Relaxed structures from a DFT study of interstitial H in amorphous In-Ga-Zn oxide (In:Ga:Zn = 3:2:1)

They can include metastable forms and reference structures, such as a clean host or a free molecule. Learned potentials proposed many of the starting structures, and made any amorphous part.

A periodic cell (Ga24HIn36O102Zn12, charge +1), relaxed in r2SCAN:
175
Lattice="13.0718 0 0 0 13.0718 0 0 0 13.0718" pbc="T T T"
In 2.212 12.656 0.235
O 9.004 1.532 0.307
O 3.597 2.688 0.291
O 2.297 10.551 0.313
In 12.606 2.65 0.398
O 9.467 6.649 0.361
O 4.428 12.989 0.358
O 10.993 3.888 0.451
Ga 11.067 5.716 0.529
Ga 5.917 8.905 0.474
Zn 9.708 8.542 0.625
Zn 9.151 3.42 0.75
O 7.792 9.192 0.705
O 6.527 6.154 0.848
Ga 4.818 1.579 1.142
O 11.738 0.91 1.248
Ga 2.331 3.699 1.203
Ga 1.146 9.391 1.167
O 3.011 5.503 1.278
Ga 5.526 11.816 1.35
O 7.283 12.318 1.406
O 1.14 7.634 1.747
O 12.748 10.547 1.695
O 1.963 0.162 2.235
O 0.583 3.24 2.162
O 11.59 6.026 2.258
O 5.596 8.782 2.298
O 8.583 4.009 2.511
O 9.837 9.014 2.563
O 4.372 11.229 2.579
In 7.157 5.497 2.712
O 5.13 1.148 2.888
O 3.006 3.374 2.963
In 7.636 9.079 3.046
O 2.074 9.742 3.018
Zn 8.34 12.662 3.045
Ga 11.437 0.661 3.053
O 10.319 12.287 3.055
Ga 4.021 9.353 3.221
In 11.26 10.374 3.236
In 1.178 11.649 3.328
In 3.348 5.546 3.448
In 12.574 4.605 3.46
O 8.28 7.017 3.493
In 1.471 1.874 3.646
O 11.039 2.431 3.605
O 5.451 4.888 3.692
In 10.496 7.179 3.686
Ga 9.247 2.876 3.762
O 8.195 1.366 3.878
O 3.421 7.595 3.91
In 1.17 7.905 3.887
O 7.657 11.042 3.876
O 13 0.48 4.05
O 1.24 5.768 4.125
O 12.17 8.51 4.117
In 4.57 2.702 4.239
In 4.269 12.46 4.199
O 12.662 11.125 4.636
O 3.121 1.262 4.83
O 11.239 5.455 4.842
O 4.423 10.086 4.874
O 0.289 3.249 5.065
O 7.226 8.863 5.211
O 2.36 11.743 5.167
H 4.204 7.371 5.296
O 3.497 4.528 5.432
O 9.426 3.147 5.634
Zn 8.031 7.19 5.627
Ga 7.898 10.613 5.648
In 11.499 2.472 5.826
O 5.879 2.866 5.838
O 9.901 7.54 5.837
In 7.628 1.649 5.859
Zn 12.587 9.573 5.898
Zn 2.753 9.923 5.893
Ga 12.704 12.611 5.894
In 1.474 4.779 6.038
In 5.507 5.042 5.959
O 11.055 0.433 6.093
O 4.838 7.175 6.079
O 1.324 8.652 6.051
Zn 5.537 9.203 6.143
O 7.474 5.499 6.204
O 9.63 10.433 6.218
O 4.99 12.845 6.15
O 7.906 12.654 6.346
Ga 11.346 6.412 6.439
In 2.858 0.117 6.661
O 0.822 0.687 6.762
O 13.028 5.758 7.104
O 11.918 8.203 7.203
O 12.389 11.212 7.154
In 8.756 4.362 7.324
O 6.699 10.48 7.292
In 9.921 12.206 7.277
Ga 6.284 12.286 7.296
O 3.944 9.226 7.482
In 9.972 8.857 7.656
O 8.024 2.445 7.76
O 10.403 5.528 7.824
O 11.929 2.703 7.925
O 1.985 3.974 7.898
Ga 4.152 7.289 7.878
In 0.694 7.711 7.988
O 4.886 5.34 8.063
O 3.141 1.519 8.192
In 0.907 2.167 8.25
O 8.105 8.103 8.315
In 3.965 3.406 8.359
O 2.49 6.754 8.379
O 2.998 11.969 8.454
O 6.55 0.051 8.89
Ga 3.704 10.349 8.936
O 10.35 10.615 8.908
O 9.397 0.207 8.98
In 11.942 4.745 9.019
Ga 12.18 11.096 8.975
Ga 6.963 1.831 9.11
O 8.091 4.983 9.334
In 6.76 9.283 9.341
O 5.707 3.122 9.45
O 5.232 7.649 9.405
In 10.846 1.531 9.542
O 12.231 12.87 9.544
O 0.034 6.536 9.711
Zn 8.9 6.835 9.656
Ga 3.017 0.307 9.751
In 6.137 5.696 9.8
O 10.433 7.935 9.846
O 13.039 9.724 9.836
In 1.863 5.364 9.878
O 5.277 10.661 9.867
Zn 8.087 12.264 9.942
O 10.443 3.538 10.015
O 2.731 9.274 10.04
O 1.355 1.196 10.091
O 0.394 3.715 10.076
O 3.044 3.571 10.462
Ga 8.769 3.81 10.644
Zn 9.849 9.678 10.616
O 4.506 0.928 10.683
O 7.978 2.115 10.675
O 8.061 10.404 10.689
Zn 3.783 7.982 10.904
O 7.472 6.992 11.05
In 12.18 7.978 11.079
Ga 13.065 0.298 11.17
O 2.815 12.084 11.213
Ga 1.546 2.82 11.315
In 1.501 10.304 11.345
In 5.043 12.099 11.424
In 4.82 2.872 11.466
O 5.413 4.877 11.548
O 11.497 1.309 11.641
O 2.724 6.386 11.558
O 7.164 12.737 11.657
O 0.151 11.826 12.136
Ga 7.531 1.325 12.342
O 8.371 4.386 12.307
O 10.834 9.289 12.294
O 12.296 6.31 12.408
O 0.712 8.624 12.391
O 1.044 1.394 12.534
O 4.775 7.955 12.549
Ga 7.868 6.139 12.617
O 1.176 4.064 12.779
In 8.015 11.137 12.842
O 10.025 11.848 12.803
O 5.725 10.668 12.925
Ga 10.482 0.513 13.033
In 4.54 5.962 13.017
Zn 11.759 10.864 13.042
O 6.141 2.225 13.06
In 1.21 6.513 13.07

A periodic cell (Ga24HIn36O102Zn12, charge +1), relaxed in HSE06:
175
Lattice="13.0718 0 0 0 13.0718 0 0 0 13.0718" pbc="T T T"
In 2.183 12.655 0.237
O 8.994 1.542 0.275
O 3.583 2.691 0.289
O 9.482 6.646 0.347
O 2.288 10.561 0.319
In 12.61 2.656 0.423
O 11.011 3.898 0.435
O 4.408 12.989 0.372
Ga 11.088 5.723 0.509
Ga 5.919 8.932 0.48
Zn 9.701 8.545 0.606
O 7.791 9.217 0.701
Zn 9.172 3.42 0.75
O 6.547 6.097 0.859
Ga 4.802 1.583 1.134
O 11.712 0.929 1.244
Ga 2.336 3.716 1.205
Ga 1.144 9.397 1.169
O 3.049 5.5 1.287
Ga 5.519 11.826 1.357
O 7.279 12.301 1.422
O 1.159 7.639 1.741
O 12.743 10.537 1.692
O 1.93 0.14 2.233
O 0.578 3.24 2.174
O 11.608 6.023 2.239
O 5.606 8.798 2.3
O 8.592 3.984 2.525
O 9.848 8.999 2.561
O 4.397 11.237 2.61
In 7.171 5.47 2.725
O 5.103 1.164 2.88
Ga 11.447 0.632 3.047
O 2.993 3.375 2.965
In 7.645 9.063 3.046
O 2.078 9.741 3.021
O 10.335 12.261 3.051
Zn 8.35 12.638 3.062
Ga 4.027 9.349 3.232
In 11.274 10.356 3.224
In 1.178 11.634 3.348
In 3.368 5.546 3.447
In 12.589 4.623 3.458
O 8.29 7.004 3.476
In 1.455 1.859 3.635
O 11.03 2.376 3.631
O 5.46 4.903 3.699
In 10.514 7.183 3.662
Ga 9.254 2.85 3.777
O 8.192 1.354 3.893
O 3.424 7.585 3.895
In 1.189 7.889 3.87
O 7.697 11.002 3.89
O 12.998 0.466 4.059
O 1.254 5.755 4.116
O 12.19 8.499 4.098
In 4.547 2.703 4.232
In 4.241 12.481 4.196
O 12.655 11.112 4.631
O 3.103 1.26 4.819
O 11.236 5.477 4.803
O 4.41 10.063 4.884
O 0.267 3.236 5.047
O 7.218 8.833 5.209
O 2.362 11.743 5.176
H 4.194 7.355 5.322
O 3.502 4.524 5.422
O 9.447 3.122 5.65
Zn 8.053 7.163 5.598
Ga 7.894 10.564 5.655
In 11.508 2.41 5.826
O 5.875 2.87 5.793
O 9.909 7.547 5.836
In 7.607 1.665 5.851
Zn 12.626 9.546 5.89
Zn 2.753 9.913 5.905
Ga 12.732 12.564 5.929
In 1.479 4.723 6.004
In 5.505 5.028 5.965
O 1.349 8.598 6.021
O 4.818 7.16 6.097
Zn 5.527 9.184 6.141
O 4.97 12.846 6.134
O 11.089 0.378 6.167
O 7.469 5.484 6.201
O 9.615 10.444 6.255
O 7.888 12.684 6.343
Ga 11.334 6.398 6.414
In 2.863 0.122 6.668
O 0.837 0.692 6.752
O 13.034 5.726 7.042
O 11.93 8.177 7.194
O 12.599 11.144 7.172
In 8.752 4.358 7.321
O 6.686 10.494 7.266
In 9.84 12.227 7.29
Ga 6.271 12.297 7.272
O 3.938 9.22 7.508
O 7.971 2.47 7.743
In 9.998 8.859 7.662
O 10.423 5.484 7.788
O 11.949 2.68 7.921
O 1.963 3.956 7.876
Ga 4.157 7.284 7.902
In 0.705 7.597 7.889
O 4.892 5.336 8.069
O 3.144 1.528 8.196
In 0.915 2.151 8.245
O 8.119 8.157 8.337
In 3.923 3.432 8.398
O 2.502 6.749 8.427
O 3.021 11.985 8.462
O 6.535 0.069 8.863
O 10.39 10.645 8.863
O 9.384 0.224 8.997
In 11.94 4.719 8.998
Ga 3.704 10.357 8.951
Ga 12.214 11.113 8.956
Ga 6.926 1.848 9.098
O 8.091 4.999 9.329
In 6.76 9.318 9.336
O 5.251 7.651 9.413
In 10.859 1.518 9.532
O 5.668 3.126 9.457
O 12.247 12.888 9.533
O 0.012 6.537 9.667
Zn 8.877 6.882 9.684
Ga 3.016 0.321 9.756
In 6.137 5.694 9.811
O 10.436 7.962 9.832
In 1.833 5.393 9.925
O 12.999 9.795 9.944
O 5.284 10.68 9.872
O 10.429 3.517 9.974
Zn 8.045 12.3 9.954
O 1.355 1.219 10.095
O 0.39 3.753 10.087
O 2.752 9.312 10.089
O 3.021 3.596 10.473
Ga 8.767 3.808 10.621
Zn 9.873 9.726 10.59
O 4.498 0.934 10.696
O 7.939 2.133 10.658
O 8.071 10.43 10.68
Zn 3.794 7.992 10.923
O 7.467 6.964 11.072
In 12.188 8.005 11.055
Ga 13.062 0.314 11.169
O 2.805 12.105 11.226
Ga 1.524 2.843 11.324
In 1.493 10.321 11.366
In 5.019 12.108 11.44
In 4.797 2.881 11.47
O 5.378 4.885 11.541
O 11.483 1.3 11.622
O 2.709 6.407 11.578
O 7.139 12.752 11.674
O 0.166 11.87 12.17
Ga 7.513 1.351 12.326
O 8.395 4.375 12.292
O 10.83 9.301 12.28
O 12.306 6.338 12.387
O 0.706 8.635 12.401
O 1.023 1.424 12.532
Ga 7.882 6.113 12.629
O 4.805 7.946 12.563
O 1.171 4.083 12.799
In 8.01 11.16 12.845
O 10.015 11.859 12.806
O 5.715 10.685 12.929
Ga 10.472 0.524 13.017
O 6.118 2.228 13.05
In 4.564 5.967 13.035
Zn 11.761 10.871 13.028
In 1.203 6.543 13.068

A periodic cell (Ga24HIn36O102Zn12, charge +1), relaxed in r2SCAN:
175
Lattice="13.0718 0 0 0 13.0718 0 0 0 13.0718" pbc="T T T"
In 1.215 6.512 0.009
In 2.212 12.658 0.235
O 9.008 1.562 0.283
O 3.597 2.694 0.279
O 9.478 6.694 0.32
O 2.307 10.554 0.312
In 12.604 2.675 0.385
O 10.979 3.903 0.415
O 4.428 12.995 0.362
Ga 11.059 5.73 0.52
Ga 5.904 8.91 0.497
Zn 9.735 8.577 0.629
Zn 9.131 3.454 0.715
O 7.792 9.193 0.725
O 6.539 6.207 0.814
Ga 4.815 1.588 1.14
O 11.743 0.936 1.247
Ga 2.333 3.708 1.193
Ga 1.159 9.395 1.171
O 3.021 5.513 1.267
Ga 5.533 11.838 1.363
O 7.286 12.364 1.406
O 12.762 10.557 1.708
O 1.133 7.639 1.756
O 1.958 0.163 2.237
O 0.576 3.258 2.156
O 11.569 6.019 2.256
O 5.584 8.763 2.31
O 8.589 4.031 2.486
O 9.851 9.025 2.565
O 4.389 11.229 2.589
In 7.152 5.512 2.675
O 5.118 1.158 2.887
O 3.002 3.381 2.948
Ga 11.445 0.674 3.049
In 7.642 9.073 3.033
O 2.079 9.747 3.021
O 10.323 12.306 3.059
Zn 8.344 12.686 3.056
Ga 4.022 9.354 3.238
In 11.261 10.39 3.246
In 1.179 11.651 3.338
In 3.341 5.553 3.44
In 12.562 4.612 3.467
O 8.297 7.006 3.47
In 1.458 1.883 3.635
O 11.044 2.445 3.605
Ga 9.253 2.9 3.741
O 5.453 4.907 3.669
In 10.502 7.191 3.688
O 7.669 11.045 3.849
O 8.187 1.405 3.852
O 3.413 7.595 3.914
In 1.172 7.91 3.894
O 12.994 0.491 4.064
O 1.23 5.772 4.127
O 12.173 8.517 4.128
In 4.548 2.704 4.241
In 4.262 12.472 4.193
O 12.662 11.13 4.641
O 3.095 1.273 4.826
O 11.235 5.481 4.855
O 4.421 10.076 4.89
O 0.28 3.256 5.064
O 7.23 8.841 5.169
O 2.366 11.739 5.178
H 4.208 7.378 5.296
O 3.488 4.529 5.415
O 9.431 3.159 5.624
Zn 8.026 7.174 5.591
Ga 7.886 10.601 5.615
In 7.614 1.702 5.835
In 11.502 2.457 5.823
O 5.86 2.893 5.834
O 9.884 7.56 5.848
In 5.506 5.057 5.929
Zn 12.597 9.569 5.907
Zn 2.763 9.914 5.915
Ga 12.716 12.596 5.921
In 1.466 4.782 6.037
O 11.074 0.423 6.137
O 4.842 7.172 6.074
O 1.331 8.64 6.059
O 5.003 12.927 6.109
O 7.473 5.502 6.217
Zn 5.562 9.212 6.168
O 9.628 10.473 6.201
O 7.924 12.748 6.322
Ga 11.33 6.437 6.455
In 2.876 0.113 6.663
O 0.838 0.677 6.778
O 13.008 5.749 7.114
O 6.702 10.546 7.142
O 11.899 8.21 7.221
O 12.494 11.178 7.167
Ga 6.297 12.321 7.238
In 8.764 4.361 7.319
In 9.848 12.249 7.278
O 3.968 9.201 7.495
In 9.933 8.898 7.641
O 8.021 2.459 7.761
O 11.926 2.706 7.923
O 1.979 3.964 7.89
O 10.379 5.563 7.858
Ga 4.147 7.279 7.872
O 4.871 5.317 8.025
In 0.684 7.704 7.988
O 3.15 1.513 8.194
In 0.906 2.156 8.26
In 3.966 3.393 8.329
O 2.482 6.744 8.372
O 8.091 8.143 8.364
O 3.146 11.963 8.455
O 6.541 0.038 8.871
O 10.351 10.637 8.894
O 9.362 0.205 9.02
In 11.948 4.737 9.011
Ga 3.813 10.325 8.954
Ga 12.184 11.102 8.965
Ga 6.969 1.816 9.109
O 8.089 4.993 9.341
O 5.712 3.131 9.437
In 10.837 1.521 9.543
O 5.18 7.552 9.451
O 12.232 12.879 9.541
Zn 8.972 6.789 9.555
Ga 3.057 0.3 9.748
O 0.04 6.526 9.716
In 6.112 5.609 9.761
In 6.808 8.994 9.773
In 1.864 5.351 9.87
O 10.446 7.938 9.872
O 13.027 9.741 9.866
O 5.37 10.551 9.942
Zn 8.039 12.204 9.934
O 10.434 3.534 10
O 2.745 9.296 10.026
O 1.382 1.177 10.091
O 0.398 3.695 10.073
O 3.056 3.568 10.454
Ga 8.769 3.809 10.645
Zn 9.91 9.695 10.618
O 4.544 0.919 10.686
O 7.952 2.131 10.686
O 8.114 10.38 10.79
Zn 3.723 7.963 10.906
O 7.467 7.098 10.992
In 12.198 7.981 11.089
Ga 0.002 0.307 11.166
O 2.841 12.081 11.211
Ga 1.562 2.814 11.315
In 1.514 10.311 11.339
In 5.053 12.072 11.432
In 4.829 2.866 11.463
O 11.505 1.318 11.637
O 5.441 4.871 11.555
O 2.724 6.366 11.562
O 7.166 12.726 11.659
O 0.177 11.844 12.144
Ga 7.522 1.312 12.345
O 8.369 4.461 12.278
O 10.876 9.312 12.31
O 12.307 6.317 12.416
O 0.749 8.616 12.387
O 1.047 1.406 12.534
O 4.804 7.969 12.509
Ga 7.873 6.221 12.574
O 1.181 4.072 12.771
O 10.043 11.866 12.838
In 8.038 11.152 12.882
Ga 10.487 0.537 13.034
In 4.547 5.976 12.998
O 5.735 10.674 12.955
O 6.147 2.232 13.068
Zn 11.783 10.893 13.058

A periodic cell (Ga24HIn36O102Zn12, charge +1), relaxed in HSE06:
175
Lattice="13.0718 0 0 0 13.0718 0 0 0 13.0718" pbc="T T T"
In 1.214 6.542 0.012
O 9 1.573 0.247
In 2.19 12.657 0.238
O 3.591 2.698 0.277
O 9.492 6.69 0.305
O 2.298 10.564 0.315
In 12.609 2.681 0.409
O 10.996 3.913 0.4
O 4.412 12.993 0.375
Ga 11.079 5.737 0.504
Ga 5.904 8.935 0.505
Zn 9.731 8.576 0.618
Zn 9.148 3.458 0.707
O 7.791 9.214 0.729
O 6.558 6.162 0.819
Ga 4.805 1.591 1.13
O 11.719 0.958 1.244
Ga 2.34 3.722 1.192
Ga 1.157 9.404 1.174
O 3.051 5.513 1.271
Ga 5.53 11.847 1.371
O 7.284 12.35 1.419
O 12.761 10.552 1.707
O 1.147 7.648 1.752
O 1.938 0.142 2.237
O 0.573 3.259 2.167
O 11.583 6.017 2.243
O 5.592 8.776 2.312
O 8.591 4.012 2.491
O 9.867 9.012 2.566
O 4.42 11.238 2.624
In 7.163 5.492 2.681
O 5.093 1.176 2.879
O 2.991 3.387 2.948
Ga 11.454 0.655 3.044
In 7.652 9.057 3.029
O 2.084 9.749 3.022
O 10.345 12.284 3.057
Zn 8.359 12.666 3.068
Ga 4.028 9.35 3.25
In 11.278 10.377 3.235
In 3.356 5.554 3.438
In 1.183 11.64 3.357
In 12.579 4.631 3.466
O 8.309 6.995 3.453
In 1.446 1.873 3.624
O 11.035 2.405 3.624
Ga 9.259 2.881 3.744
O 5.46 4.929 3.674
In 10.519 7.195 3.669
O 8.19 1.395 3.858
O 3.41 7.586 3.901
In 1.186 7.901 3.883
O 7.719 11.006 3.853
O 12.997 0.483 4.064
O 1.241 5.764 4.123
O 12.19 8.512 4.115
In 4.527 2.709 4.234
In 4.234 12.505 4.184
O 12.662 11.124 4.642
O 3.078 1.279 4.817
O 11.236 5.502 4.823
O 4.407 10.048 4.902
O 0.26 3.247 5.048
O 7.219 8.813 5.161
O 2.375 11.742 5.183
H 4.202 7.362 5.325
O 3.491 4.529 5.403
O 9.442 3.151 5.63
Zn 8.045 7.152 5.564
Ga 7.888 10.55 5.613
In 7.609 1.723 5.823
In 11.502 2.421 5.82
O 5.868 2.9 5.781
In 5.501 5.045 5.934
O 9.888 7.563 5.851
Zn 12.618 9.553 5.906
Zn 2.764 9.905 5.928
Ga 12.732 12.569 5.942
In 1.469 4.734 6.009
O 1.343 8.606 6.043
O 4.822 7.156 6.097
O 4.986 12.929 6.09
O 11.097 0.393 6.179
O 7.462 5.497 6.223
Zn 5.554 9.202 6.171
O 9.611 10.472 6.237
O 7.919 12.787 6.317
Ga 11.318 6.425 6.436
In 2.884 0.116 6.669
O 0.853 0.668 6.775
O 13.012 5.722 7.065
O 6.69 10.568 7.1
O 11.906 8.187 7.216
O 12.591 11.146 7.179
Ga 6.297 12.339 7.204
In 8.756 4.364 7.315
In 9.806 12.259 7.276
O 3.967 9.193 7.523
O 7.976 2.488 7.746
In 9.952 8.894 7.655
O 10.397 5.52 7.827
O 11.944 2.682 7.917
O 1.958 3.941 7.868
Ga 4.148 7.274 7.897
In 0.688 7.606 7.907
O 4.871 5.307 8.031
O 3.153 1.517 8.197
In 0.911 2.138 8.253
In 3.924 3.413 8.372
O 2.488 6.737 8.415
O 8.1 8.191 8.397
O 3.163 11.971 8.464
O 6.535 0.052 8.84
O 10.374 10.648 8.872
O 9.362 0.203 9.021
In 11.948 4.71 8.988
Ga 3.819 10.33 8.972
Ga 12.2 11.114 8.958
Ga 6.939 1.829 9.094
O 8.085 5.01 9.34
O 5.679 3.131 9.443
In 10.844 1.504 9.534
O 5.193 7.542 9.464
O 12.245 12.891 9.535
Zn 8.95 6.822 9.586
O 0.019 6.524 9.68
Ga 3.056 0.308 9.753
In 6.107 5.599 9.766
In 6.808 8.997 9.808
In 1.834 5.375 9.914
O 10.453 7.949 9.866
O 13 9.799 9.945
Zn 8.008 12.222 9.936
O 10.422 3.512 9.961
O 5.379 10.556 9.958
O 1.381 1.197 10.094
O 0.396 3.728 10.08
O 2.768 9.327 10.072
O 3.036 3.588 10.463
Ga 8.769 3.804 10.622
Zn 9.923 9.719 10.606
O 4.538 0.921 10.696
O 7.926 2.143 10.664
O 8.118 10.392 10.8
Zn 3.729 7.968 10.926
O 7.462 7.096 11.011
In 12.207 8.001 11.071
Ga -0.001 0.319 11.166
O 2.834 12.098 11.223
Ga 1.541 2.832 11.319
In 1.507 10.326 11.354
In 5.036 12.078 11.447
In 4.81 2.871 11.465
O 5.411 4.875 11.548
O 11.492 1.307 11.619
O 2.71 6.381 11.582
O 7.148 12.734 11.667
O 0.188 11.877 12.167
Ga 7.511 1.33 12.322
O 8.388 4.458 12.257
O 10.875 9.319 12.303
O 12.322 6.344 12.406
O 0.747 8.627 12.393
O 1.028 1.428 12.532
O 4.828 7.961 12.527
Ga 7.885 6.206 12.58
O 1.177 4.082 12.787
O 10.035 11.877 12.848
In 8.035 11.172 12.885
Ga 10.479 0.548 13.021
In 4.568 5.981 13.013
O 5.726 10.688 12.962
Zn 11.783 10.899 13.047
O 6.128 2.228 13.05

A periodic cell (Ga24HIn36O102Zn12, charge +1), relaxed in r2SCAN:
175
Lattice="13.0718 0 0 0 13.0718 0 0 0 13.0718" pbc="T T T"
O 6.124 2.217 0.01
In 2.187 12.846 0.185
O 8.992 1.545 0.338
O 3.549 2.61 0.313
O 9.494 6.666 0.326
In 12.593 2.686 0.42
O 10.987 3.917 0.366
O 4.424 12.974 0.366
Ga 11.092 5.741 0.505
Ga 5.961 8.886 0.451
O 2.309 10.649 0.481
Zn 9.73 8.557 0.591
O 7.82 9.202 0.649
Zn 9.162 3.439 0.76
O 6.546 6.179 0.865
H 3.094 10.624 1.058
O 11.735 0.926 1.238
Ga 4.818 1.555 1.175
Ga 2.342 3.696 1.229
Ga 1.007 9.354 1.188
O 3.025 5.489 1.282
Ga 5.544 11.803 1.35
O 7.288 12.309 1.402
O 1.004 7.591 1.713
O 12.687 10.564 1.664
O 1.931 0.177 2.211
O 0.588 3.241 2.172
O 11.573 5.987 2.252
O 5.653 8.803 2.278
O 8.605 4.01 2.522
O 9.832 9.024 2.532
O 4.283 11.173 2.476
In 7.164 5.486 2.738
O 5.118 1.097 2.919
Ga 11.434 0.662 3.044
O 3.019 3.362 2.982
In 7.666 9.082 3.031
O 1.994 9.748 2.954
O 10.3 12.302 3.045
Zn 8.319 12.682 3.065
Ga 4.037 9.279 3.195
In 11.227 10.382 3.24
In 1.152 11.658 3.319
In 12.586 4.606 3.477
In 3.395 5.554 3.482
O 8.307 7.011 3.462
O 11.041 2.423 3.606
In 1.472 1.872 3.66
O 5.465 4.853 3.697
In 10.492 7.168 3.671
O 3.338 7.606 3.653
Ga 9.252 2.878 3.785
In 1.166 7.875 3.846
O 8.168 1.387 3.893
O 7.611 11.061 3.87
O 12.995 0.471 4.046
O 1.255 5.745 4.131
O 12.157 8.505 4.085
In 4.26 12.382 4.184
In 4.564 2.687 4.286
O 12.635 11.12 4.621
O 3.11 1.23 4.83
O 11.239 5.456 4.838
O 4.445 10.08 4.811
O 0.293 3.234 5.074
O 2.355 11.702 5.145
O 7.275 8.847 5.163
O 3.517 4.523 5.442
Zn 8.017 7.156 5.622
Ga 7.86 10.593 5.635
O 9.454 3.113 5.657
In 11.512 2.44 5.833
O 9.895 7.536 5.831
In 7.595 1.675 5.875
O 5.835 2.864 5.912
Zn 12.613 9.549 5.866
Zn 2.781 9.873 5.869
Ga 12.7 12.579 5.907
In 1.502 4.759 6.037
In 5.514 5.112 6
O 1.335 8.607 5.985
Zn 5.513 9.035 6.024
O 11.059 0.401 6.122
O 7.547 5.398 6.074
O 4.952 12.796 6.148
O 9.612 10.455 6.184
O 5.09 7.159 6.27
O 7.864 12.674 6.344
Ga 11.341 6.408 6.431
In 2.84 0.082 6.654
O 0.813 0.684 6.748
O 13.032 5.727 7.091
O 12.515 11.157 7.147
O 11.934 8.19 7.185
In 8.771 4.357 7.331
O 6.674 10.455 7.25
In 9.834 12.227 7.26
Ga 6.255 12.26 7.294
O 3.901 9.248 7.457
In 9.973 8.859 7.611
O 8.039 2.443 7.779
O 10.411 5.534 7.826
O 11.934 2.696 7.933
O 2.007 3.958 7.903
Ga 4.21 7.295 7.86
In 0.729 7.65 7.902
O 4.896 5.257 8.142
O 3.133 1.495 8.187
In 0.913 2.167 8.238
O 8.117 8.107 8.306
In 4.006 3.355 8.352
O 2.534 6.758 8.359
O 2.936 11.963 8.483
O 10.333 10.627 8.85
O 6.536 0.037 8.888
Ga 3.69 10.345 8.908
Ga 12.155 11.111 8.933
O 9.373 0.215 8.985
In 11.95 4.764 9.019
Ga 6.993 1.809 9.129
O 8.086 4.991 9.336
In 6.74 9.296 9.273
O 5.226 7.662 9.442
In 10.821 1.546 9.528
O 5.715 3.053 9.51
O 12.205 12.869 9.54
O 0.065 6.568 9.688
Zn 8.893 6.852 9.66
Ga 2.989 0.306 9.751
In 1.901 5.372 9.839
In 6.128 5.695 9.834
O 10.441 7.941 9.829
O 5.265 10.681 9.834
O 12.982 9.781 9.88
Zn 8.07 12.258 9.94
O 10.442 3.557 10.005
O 1.334 1.201 10.091
O 0.397 3.753 10.077
O 2.735 9.298 10.061
O 3.043 3.564 10.472
Ga 8.771 3.822 10.648
Zn 9.836 9.676 10.571
O 4.456 0.908 10.713
O 8.018 2.106 10.691
O 8.049 10.406 10.661
Zn 3.789 7.983 10.898
O 7.469 6.986 11.064
In 12.202 8.013 11.051
Ga 13.03 0.316 11.153
Ga 1.526 2.866 11.31
In 1.459 10.368 11.257
O 2.785 12.083 11.263
In 5.049 12.094 11.412
In 4.8 2.859 11.488
O 2.72 6.397 11.545
O 11.471 1.316 11.625
O 5.401 4.866 11.58
O 7.156 12.751 11.661
O 0.202 11.879 12.187
O 8.354 4.381 12.315
O 10.842 9.315 12.255
Ga 7.529 1.341 12.354
O 12.323 6.378 12.399
O 0.75 8.764 12.413
O 1 1.456 12.515
Ga 7.881 6.14 12.629
O 4.728 7.981 12.59
O 1.179 4.096 12.802
In 8.021 11.144 12.817
O 10.02 11.876 12.773
O 5.708 10.659 12.914
Ga 10.468 0.54 13.03
In 4.559 5.978 13.043
Zn 11.742 10.897 13.005
In 1.24 6.468 13.063
